Relaxed crystal structures

MnTa2(P2O7)3 (P21/c), relaxed in r2SCAN+U:
{"group": "P2_1/c", "cell": {"a": 6.611, "b": 7.967, "c": 16.792, "beta": 112.7}, "sites": [["Mn", "2a", 0, 0, 0], ["Ta", "4e", 0.2961, 0.0217, 0.3335], ["P", "4e", 0.1835, 0.6023, 0.3372], ["P", "4e", 0.2081, 0.111, 0.5175], ["P", "4e", 0.4546, 0.6103, 0.6696], ["O", "2c", 0, 0, 0.5], ["O", "4e", 0.0025, 0.5732, 0.2465], ["O", "4e", 0.1515, 0.5036, 0.4054], ["O", "4e", 0.1814, 0.2224, 0.0499], ["O", "4e", 0.2078, 0.7067, 0.8533], ["O", "4e", 0.2321, 0.1096, 0.4296], ["O", "4e", 0.2778, 0.636, 0.5844], ["O", "4e", 0.3736, 0.5799, 0.7428], ["O", "4e", 0.3805, 0.2428, 0.304], ["O", "4e", 0.4016, 0.0128, 0.5827], ["O", "4e", 0.4037, 0.5543, 0.3251]]}

MnTa(PO4)3 (R-3), relaxed in r2SCAN+U:
{"group": "R-3", "cell": {"a": 8.302, "c": 22.11}, "sites": [["Mn", "6c", 0, 0, 0.1496], ["Ta", "6c", 0, 0, 0.3596], ["P", "18f", 0.2868, 0.0101, 0.246], ["O", "18f", 0.1361, -0.076, 0.1971], ["O", "18f", 0.2155, 0.1327, 0.1003], ["O", "18f", 0.2003, 0.0234, 0.3062], ["O", "18f", -0.0128, -0.1969, 0.4106]]}

Mn3Si2O(PO4)6 (R-3), relaxed in r2SCAN+U:
{"group": "R-3", "cell": {"a": 7.972, "c": 25.211}, "sites": [["Mn", "3a", 0, 0, 0], ["Mn", "6c", 0, 0, 0.1777], ["Si", "6c", 0, 0, 0.4369], ["P", "18f", 0.2869, 0.2731, 0.093], ["O", "3b", 0, 0, 0.5], ["O", "18f", 0.1282, 0.2228, 0.1348], ["O", "18f", 0.2166, 0.1629, 0.0413], ["O", "18f", 0.3651, 0.4939, 0.0807], ["O", "18f", 0.4495, 0.2426, 0.1119]]}

Mn3Ge2O(PO4)6 (R-3), relaxed in r2SCAN+U:
{"group": "R-3", "cell": {"a": 7.992, "c": 25.195}, "sites": [["Mn", "3a", 0, 0, 0], ["Mn", "6c", 0, 0, 0.1759], ["Ge", "6c", 0, 0, 0.4326], ["P", "18f", 0.2888, 0.2656, 0.0915], ["O", "3b", 0, 0, 0.5], ["O", "18f", 0.1295, 0.2225, 0.1325], ["O", "18f", 0.2216, 0.1421, 0.0417], ["O", "18f", 0.3664, 0.4817, 0.074], ["O", "18f", 0.4503, 0.2405, 0.1138]]}

MnSi2(P2O7)3 (P21/c), relaxed in r2SCAN+U:
{"group": "P2_1/c", "cell": {"a": 6.162, "b": 7.445, "c": 15.334, "beta": 111.54}, "sites": [["Mn", "2a", 0, 0, 0], ["Si", "4e", 0.2957, 0.0233, 0.3327], ["P", "4e", 0.1639, 0.6191, 0.3321], ["P", "4e", 0.2242, 0.1149, 0.5208], ["P", "4e", 0.4427, 0.6147, 0.6679], ["O", "2c", 0, 0, 0.5], ["O", "4e", -0.0055, 0.588, 0.2325], ["O", "4e", 0.116, 0.4977, 0.4023], ["O", "4e", 0.1743, 0.2021, 0.0523], ["O", "4e", 0.1947, 0.6852, 0.8627], ["O", "4e", 0.2766, 0.1244, 0.4325], ["O", "4e", 0.2633, 0.6437, 0.5695], ["O", "4e", 0.3196, 0.5797, 0.7348], ["O", "4e", 0.3875, 0.2311, 0.3009], ["O", "4e", 0.4099, 0.0279, 0.603], ["O", "4e", 0.4106, 0.5614, 0.3304]]}

Mn3Si2O(PO4)6 (P-31c), relaxed in r2SCAN+U:
{"group": "P-31c", "cell": {"a": 7.985, "c": 16.9}, "sites": [["Mn", "2c", "1/3", "2/3", 0.25], ["Mn", "4f", "1/3", "2/3", -0.0208], ["Si", "4e", 0, 0, 0.093], ["P", "12i", 0.0484, 0.3901, 0.109], ["O", "2b", 0, 0, 0], ["O", "12i", 0.2008, 0.4425, 0.0435], ["O", "12i", 0.1331, 0.4817, 0.188], ["O", "12i", -0.0406, 0.1672, 0.1248], ["O", "12i", -0.1135, 0.4283, 0.0867]]}

Mn3Si2O(PO4)6 (R-3c), relaxed in r2SCAN+U:
{"group": "R-3c", "cell": {"a": 7.918, "c": 50.595}, "sites": [["Mn", "6a", 0, 0, 0.25], ["Mn", "12c", 0, 0, 0.3381], ["Si", "12c", 0, 0, 0.0319], ["P", "36f", -0.0474, -0.3995, 0.0371], ["O", "6b", 0, 0, 0], ["O", "36f", -0.2072, -0.4444, 0.0165], ["O", "36f", -0.1116, -0.5288, 0.0616], ["O", "36f", 0.0225, -0.1795, 0.0442], ["O", "36f", 0.1177, -0.4222, 0.0265]]}

Mn2Si3O(PO4)6 (R-3), relaxed in r2SCAN+U:
{"group": "R-3", "cell": {"a": 7.961, "c": 24.622}, "sites": [["Si", "3a", 0, 0, 0], ["Mn", "6c", 0, 0, 0.1801], ["Si", "6c", 0, 0, 0.4354], ["P", "18f", 0.283, 0.2713, 0.0917], ["O", "3b", 0, 0, 0.5], ["O", "18f", 0.1309, 0.2238, 0.1365], ["O", "18f", 0.1997, 0.1598, 0.0398], ["O", "18f", 0.3617, 0.492, 0.0786], ["O", "18f", 0.4488, 0.241, 0.1082]]}

Mn3Si2O(PO4)6 (P-31c), relaxed in r2SCAN+U:
{"group": "P-31c", "cell": {"a": 7.974, "c": 16.585}, "sites": [["Mn", "2c", "1/3", "2/3", 0.25], ["Mn", "4f", "1/3", "2/3", -0.0229], ["Si", "4e", 0, 0, 0.1534], ["P", "12i", 0.0482, 0.3857, 0.1075], ["O", "2a", 0, 0, 0.25], ["O", "12i", 0.2009, 0.4424, 0.0412], ["O", "12i", 0.1368, 0.4697, 0.1889], ["O", "12i", -0.0468, 0.1604, 0.1171], ["O", "12i", -0.1126, 0.4289, 0.0893]]}
